Relaxed structures from a DFT study of CCHCHCH(C)O adsorbed on Ir(211)

They can include metastable forms and reference structures, such as a clean host or a free molecule. Learned potentials proposed many of the starting structures, and made any amorphous part.

A slab (C5H3Ir72O), relaxed in rev-vdW-DF2 with the first 36 atoms held:
81
Lattice="10.5678 0 0 -2.1136 10.3543 0 0 0 25" pbc="T T F"
Ir 9.511 0.863 6
Ir 7.397 2.589 6
Ir 5.284 4.314 6
Ir 3.17 6.04 6
Ir 1.057 7.766 6
Ir -1.057 9.492 6
Ir 3.523 0 6.788
Ir 1.409 1.726 6.788
Ir -0.705 3.451 6.788
Ir 7.75 5.177 6.788
Ir 5.636 6.903 6.788
Ir 3.523 8.629 6.788
Ir 5.988 0.863 7.575
Ir 3.875 2.589 7.575
Ir 1.761 4.314 7.575
Ir -0.352 6.04 7.575
Ir 8.102 7.766 7.575
Ir 5.988 9.492 7.575
Ir 0 0 8.363
Ir 8.454 1.726 8.363
Ir 6.341 3.451 8.363
Ir 4.227 5.177 8.363
Ir 2.114 6.903 8.363
Ir 0 8.629 8.363
Ir 2.466 0.863 9.151
Ir 0.352 2.589 9.151
Ir 8.806 4.314 9.151
Ir 6.693 6.04 9.151
Ir 4.579 7.766 9.151
Ir 2.466 9.492 9.151
Ir 7.045 0 9.938
Ir 4.932 1.726 9.938
Ir 2.818 3.451 9.938
Ir 0.705 5.177 9.938
Ir -1.409 6.903 9.938
Ir 7.045 8.629 9.938
Ir 9.484 0.855 10.695
Ir 7.395 2.593 10.698
Ir 5.282 4.309 10.7
Ir 3.162 6.011 10.695
Ir 1.051 7.74 10.697
Ir -1.075 9.484 10.693
Ir 1.394 1.701 11.476
Ir 9.847 3.43 11.458
Ir 7.733 5.162 11.46
Ir 5.616 6.882 11.459
Ir 3.498 8.603 11.472
Ir 1.396 10.336 11.472
Ir 6.008 0.892 12.233
Ir 3.887 2.598 12.244
Ir 8.106 7.767 12.249
Ir 1.756 4.347 12.293
Ir -0.359 6.036 12.252
Ir 6.003 9.5 12.261
Ir 8.459 1.728 13.13
Ir 6.336 3.447 13.133
Ir 4.217 5.185 13.124
Ir 10.539 0.022 13.154
Ir 2.124 6.881 13.203
Ir 0 8.605 13.203
Ir 0.334 2.619 13.799
Ir 8.801 4.292 13.786
Ir 6.636 6.009 13.791
Ir 4.625 7.748 13.799
Ir 2.429 0.88 13.931
Ir 2.504 9.481 13.909
Ir 4.878 1.65 14.492
Ir 2.787 3.374 14.498
Ir 9.02 6.761 14.531
Ir 6.991 8.568 14.538
Ir 4.889 10.293 14.497
Ir 0.649 5.104 14.58
C -0.894 9.767 14.642
C 1.351 8.06 14.667
C -1.358 9.021 15.79
C 0.85 7.57 16.018
O 1.132 6.18 16.156
C -0.681 7.767 16.159
H 8.589 9.525 16.544
H 1.382 8.092 16.84
H -1.032 7.333 17.107

A slab (C5H3Ir72O), relaxed in rev-vdW-DF2 with the first 36 atoms held:
81
Lattice="10.5678 0 0 -2.1136 10.3543 0 0 0 25" pbc="T T F"
Ir 9.511 0.863 6
Ir 7.397 2.589 6
Ir 5.284 4.314 6
Ir 3.17 6.04 6
Ir 1.057 7.766 6
Ir -1.057 9.492 6
Ir 3.523 0 6.788
Ir 1.409 1.726 6.788
Ir -0.705 3.451 6.788
Ir 7.75 5.177 6.788
Ir 5.636 6.903 6.788
Ir 3.523 8.629 6.788
Ir 5.988 0.863 7.575
Ir 3.875 2.589 7.575
Ir 1.761 4.314 7.575
Ir -0.352 6.04 7.575
Ir 8.102 7.766 7.575
Ir 5.988 9.492 7.575
Ir 0 0 8.363
Ir 8.454 1.726 8.363
Ir 6.341 3.451 8.363
Ir 4.227 5.177 8.363
Ir 2.114 6.903 8.363
Ir 0 8.629 8.363
Ir 2.466 0.863 9.151
Ir 0.352 2.589 9.151
Ir 8.806 4.314 9.151
Ir 6.693 6.04 9.151
Ir 4.579 7.766 9.151
Ir 2.466 9.492 9.151
Ir 7.045 0 9.938
Ir 4.932 1.726 9.938
Ir 2.818 3.451 9.938
Ir 0.705 5.177 9.938
Ir -1.409 6.903 9.938
Ir 7.045 8.629 9.938
Ir 9.504 0.84 10.691
Ir 7.382 2.576 10.717
Ir 5.261 4.3 10.703
Ir 3.151 6.022 10.715
Ir 1.054 7.764 10.696
Ir -1.069 9.47 10.705
Ir 1.388 1.698 11.46
Ir 9.832 3.43 11.475
Ir 7.732 5.151 11.466
Ir 5.619 6.884 11.455
Ir 3.504 8.613 11.457
Ir 1.395 10.331 11.456
Ir -0.332 6.068 12.241
Ir 5.983 0.843 12.262
Ir 3.915 2.586 12.278
Ir 1.768 4.322 12.252
Ir 8.103 7.778 12.27
Ir 5.981 9.521 12.274
Ir 0.001 0.014 13.089
Ir 4.244 5.181 13.141
Ir -0.02 8.625 13.132
Ir 8.457 1.715 13.188
Ir 6.308 3.441 13.24
Ir 2.117 6.902 13.157
Ir 2.46 0.848 13.776
Ir 0.393 2.573 13.786
Ir 6.663 6.063 13.78
Ir 4.55 7.735 13.753
Ir 2.395 9.441 13.772
Ir 8.816 4.334 13.887
Ir 2.765 3.383 14.5
Ir 0.664 5.109 14.493
Ir 9.088 6.851 14.502
Ir 4.808 1.66 14.555
Ir 7.051 8.598 14.584
Ir 4.902 10.233 14.607
C 7.681 2.907 14.662
C 6.536 10.091 15.691
O 6.324 1.395 15.97
C 7.337 2.43 16.061
C 9.108 0.694 16.644
H 6.884 3.271 16.615
C 8.541 1.92 16.808
H 9.996 0.44 17.233
H 9 2.627 17.504

A slab (C5H3Ir72O), relaxed in rev-vdW-DF2 with the first 36 atoms held:
81
Lattice="10.5678 0 0 -2.1136 10.3543 0 0 0 25" pbc="T T F"
Ir 9.511 0.863 6
Ir 7.397 2.589 6
Ir 5.284 4.314 6
Ir 3.17 6.04 6
Ir 1.057 7.766 6
Ir -1.057 9.492 6
Ir 3.523 0 6.788
Ir 1.409 1.726 6.788
Ir -0.705 3.451 6.788
Ir 7.75 5.177 6.788
Ir 5.636 6.903 6.788
Ir 3.523 8.629 6.788
Ir 5.988 0.863 7.575
Ir 3.875 2.589 7.575
Ir 1.761 4.314 7.575
Ir -0.352 6.04 7.575
Ir 8.102 7.766 7.575
Ir 5.988 9.492 7.575
Ir 0 0 8.363
Ir 8.454 1.726 8.363
Ir 6.341 3.451 8.363
Ir 4.227 5.177 8.363
Ir 2.114 6.903 8.363
Ir 0 8.629 8.363
Ir 2.466 0.863 9.151
Ir 0.352 2.589 9.151
Ir 8.806 4.314 9.151
Ir 6.693 6.04 9.151
Ir 4.579 7.766 9.151
Ir 2.466 9.492 9.151
Ir 7.045 0 9.938
Ir 4.932 1.726 9.938
Ir 2.818 3.451 9.938
Ir 0.705 5.177 9.938
Ir -1.409 6.903 9.938
Ir 7.045 8.629 9.938
Ir 9.505 0.838 10.696
Ir 7.386 2.578 10.718
Ir 5.262 4.3 10.702
Ir 3.15 6.017 10.714
Ir 1.057 7.767 10.695
Ir -1.069 9.472 10.715
Ir 1.381 1.69 11.468
Ir 9.833 3.427 11.474
Ir 7.736 5.158 11.464
Ir 5.612 6.875 11.458
Ir 3.502 8.604 11.463
Ir 1.396 10.335 11.455
Ir 5.974 0.847 12.241
Ir -0.331 6.073 12.235
Ir 5.967 9.505 12.236
Ir 3.917 2.58 12.283
Ir 1.769 4.322 12.253
Ir 8.103 7.769 12.252
Ir 4.245 5.176 13.127
Ir 2.113 6.907 13.139
Ir -0.024 8.639 13.14
Ir -0.004 0.04 13.226
Ir 8.475 1.701 13.238
Ir 6.321 3.436 13.227
Ir 2.48 0.85 13.786
Ir 0.431 2.625 13.806
Ir 6.657 6.048 13.783
Ir 4.566 7.738 13.777
Ir 2.406 9.438 13.773
Ir 8.817 4.351 13.886
Ir 2.797 3.399 14.505
Ir 0.67 5.135 14.496
Ir 9.084 6.854 14.493
Ir 7.005 8.572 14.504
Ir 4.895 10.212 14.542
Ir 4.831 1.655 14.561
C 7.669 2.944 14.666
C 9.133 0.322 14.825
O 6.402 1.34 15.937
C 7.407 2.419 16.049
C 9.441 0.952 16.109
H 10.331 0.59 16.635
C 8.656 1.89 16.695
H 6.941 3.204 16.667
H 8.922 2.286 17.675

A slab (C5H3Ir72O), relaxed in rev-vdW-DF2 with the first 36 atoms held:
81
Lattice="10.5678 0 0 -2.1136 10.3543 0 0 0 25" pbc="T T F"
Ir 9.511 0.863 6
Ir 7.397 2.589 6
Ir 5.284 4.314 6
Ir 3.17 6.04 6
Ir 1.057 7.766 6
Ir -1.057 9.492 6
Ir 3.523 0 6.788
Ir 1.409 1.726 6.788
Ir -0.705 3.451 6.788
Ir 7.75 5.177 6.788
Ir 5.636 6.903 6.788
Ir 3.523 8.629 6.788
Ir 5.988 0.863 7.575
Ir 3.875 2.589 7.575
Ir 1.761 4.314 7.575
Ir -0.352 6.04 7.575
Ir 8.102 7.766 7.575
Ir 5.988 9.492 7.575
Ir 0 0 8.363
Ir 8.454 1.726 8.363
Ir 6.341 3.451 8.363
Ir 4.227 5.177 8.363
Ir 2.114 6.903 8.363
Ir 0 8.629 8.363
Ir 2.466 0.863 9.151
Ir 0.352 2.589 9.151
Ir 8.806 4.314 9.151
Ir 6.693 6.04 9.151
Ir 4.579 7.766 9.151
Ir 2.466 9.492 9.151
Ir 7.045 0 9.938
Ir 4.932 1.726 9.938
Ir 2.818 3.451 9.938
Ir 0.705 5.177 9.938
Ir -1.409 6.903 9.938
Ir 7.045 8.629 9.938
Ir 9.494 0.848 10.707
Ir 7.398 2.591 10.693
Ir 5.284 4.313 10.695
Ir 3.162 6.017 10.699
Ir 1.05 7.75 10.711
Ir -1.08 9.477 10.712
Ir 1.393 1.699 11.458
Ir 9.845 3.428 11.454
Ir 7.735 5.159 11.454
Ir 5.615 6.88 11.454
Ir 3.497 8.608 11.465
Ir 1.395 10.337 11.465
Ir 6.007 0.888 12.232
Ir 3.902 2.616 12.229
Ir -0.359 6.039 12.242
Ir 1.746 4.348 12.278
Ir 8.119 7.745 12.285
Ir 6.008 9.504 12.259
Ir 8.46 1.718 13.14
Ir 6.33 3.442 13.14
Ir 4.213 5.18 13.125
Ir 2.115 6.879 13.239
Ir 10.537 0.006 13.27
Ir -0.027 8.615 13.271
Ir 0.317 2.617 13.783
Ir 8.756 4.254 13.769
Ir 6.655 5.997 13.774
Ir 4.598 7.735 13.784
Ir 2.454 0.919 13.851
Ir 2.509 9.49 13.893
Ir 4.872 1.671 14.485
Ir 2.766 3.395 14.493
Ir 6.937 8.509 14.523
Ir 4.897 10.278 14.496
Ir 0.669 5.058 14.558
Ir 9.009 6.768 14.553
C 1.36 8.086 14.695
C -0.804 9.852 14.705
O 0.02 6.506 15.938
C 0.883 7.716 16.065
C -0.741 9.659 16.134
H 1.736 7.403 16.691
H -1.343 10.348 16.737
C 0.065 8.763 16.76
H 0.087 8.743 17.851

A slab (C5H3Ir72O), relaxed in rev-vdW-DF2 with the first 36 atoms held:
81
Lattice="10.5678 0 0 -2.1136 10.3543 0 0 0 25" pbc="T T F"
Ir 9.511 0.863 6
Ir 7.397 2.589 6
Ir 5.284 4.314 6
Ir 3.17 6.04 6
Ir 1.057 7.766 6
Ir -1.057 9.492 6
Ir 3.523 0 6.788
Ir 1.409 1.726 6.788
Ir -0.705 3.451 6.788
Ir 7.75 5.177 6.788
Ir 5.636 6.903 6.788
Ir 3.523 8.629 6.788
Ir 5.988 0.863 7.575
Ir 3.875 2.589 7.575
Ir 1.761 4.314 7.575
Ir -0.352 6.04 7.575
Ir 8.102 7.766 7.575
Ir 5.988 9.492 7.575
Ir 0 0 8.363
Ir 8.454 1.726 8.363
Ir 6.341 3.451 8.363
Ir 4.227 5.177 8.363
Ir 2.114 6.903 8.363
Ir 0 8.629 8.363
Ir 2.466 0.863 9.151
Ir 0.352 2.589 9.151
Ir 8.806 4.314 9.151
Ir 6.693 6.04 9.151
Ir 4.579 7.766 9.151
Ir 2.466 9.492 9.151
Ir 7.045 0 9.938
Ir 4.932 1.726 9.938
Ir 2.818 3.451 9.938
Ir 0.705 5.177 9.938
Ir -1.409 6.903 9.938
Ir 7.045 8.629 9.938
Ir 9.503 0.84 10.698
Ir 7.39 2.576 10.719
Ir 5.261 4.301 10.692
Ir 3.151 6.028 10.715
Ir 1.057 7.767 10.7
Ir -1.067 9.469 10.719
Ir 1.393 1.701 11.451
Ir 9.836 3.437 11.466
Ir 7.739 5.144 11.464
Ir 5.614 6.883 11.451
Ir 3.499 8.62 11.485
Ir 1.401 10.334 11.474
Ir 5.984 0.854 12.246
Ir -0.331 6.064 12.237
Ir 3.905 2.575 12.274
Ir 1.762 4.33 12.254
Ir 8.114 7.768 12.255
Ir 5.979 9.519 12.276
Ir 10.56 0.008 13.118
Ir 4.242 5.164 13.112
Ir 6.323 3.435 13.202
Ir 2.119 6.911 13.156
Ir 0.008 8.633 13.162
Ir 8.462 1.698 13.255
Ir 2.406 0.862 13.763
Ir 0.37 2.571 13.781
Ir 6.674 6.05 13.781
Ir 4.595 7.687 13.766
Ir 8.796 4.308 13.91
Ir 2.413 9.448 13.908
Ir 2.717 3.412 14.5
Ir 0.644 5.105 14.497
Ir 9.103 6.833 14.494
Ir 7.03 8.52 14.494
Ir 4.776 1.815 14.632
Ir 5.018 10.225 14.565
C 7.625 2.889 14.698
C 5.261 0.095 15.516
C 7.08 2.46 16.093
O 5.708 2.724 16.163
C 7.343 0.965 16.401
C 4.164 10.339 16.53
H 7.587 3.069 16.869
H 8.257 0.769 16.971
H 4.253 9.473 17.192
